Relaxed surfaces of AuFe7 (P4/mmm)

Miller indices refer to the conventional cell with roughly a = 2.9 Å, c = 12.2 Å. A slab's termination, or an adsorbate's site, needn't be the most stable one. Unless it was free, the lattice is the bulk crystal's, which may come from another functional.

A (001) slab (4 Au and 28 Fe atoms), relaxed in r2SCAN:
32
Lattice="2.8811 0 0 0 5.7622 0 0 0 38.5066" pbc="T T F"
Au 0 0 7.211
Fe 1.441 1.452 8.918
Fe 1.441 4.311 8.918
Fe 0 0 10.326
Fe 0 2.881 10.31
Fe 1.441 1.443 11.742
Fe 1.441 4.319 11.742
Fe 0 0 13.173
Fe 0 2.881 13.17
Fe 1.441 1.439 14.602
Fe 1.441 4.323 14.602
Fe 0 0 16.028
Fe 0 2.881 16.023
Fe 1.441 1.448 17.434
Fe 1.441 4.315 17.434
Au 0 0 19.247
Au 0 2.881 19.26
Fe 1.441 1.433 21.073
Fe 1.441 4.329 21.073
Fe 0 0 22.484
Fe 0 2.881 22.479
Fe 1.441 1.442 23.905
Fe 1.441 4.32 23.905
Fe 0 0 25.337
Fe 0 2.881 25.334
Fe 1.441 1.438 26.765
Fe 1.441 4.324 26.765
Fe 0 0 28.197
Fe 0 2.881 28.181
Fe 1.441 1.43 29.589
Fe 1.441 4.332 29.589
Au 0 2.881 31.296

A (001) slab (2 Au and 14 Fe atoms), relaxed in r2SCAN with the first 10 atoms held:
16
Lattice="2.8811 0 0 0 2.8811 0 0 0 36.6926" pbc="T T F"
Fe 0 0 11.368
Fe 1.441 1.441 12.796
Fe 0 0 14.215
Fe 1.441 1.441 15.625
Au 0 0 17.439
Fe 1.441 1.441 19.253
Fe 0 0 20.663
Fe 1.441 1.441 22.083
Fe 0 0 23.511
Fe 1.441 1.441 24.939
Fe 1.441 1.441 7.173
Fe 0 0 8.501
Fe 1.441 1.441 9.946
Fe 0 0 26.353
Fe 1.441 1.441 27.784
Au 0 0 29.564
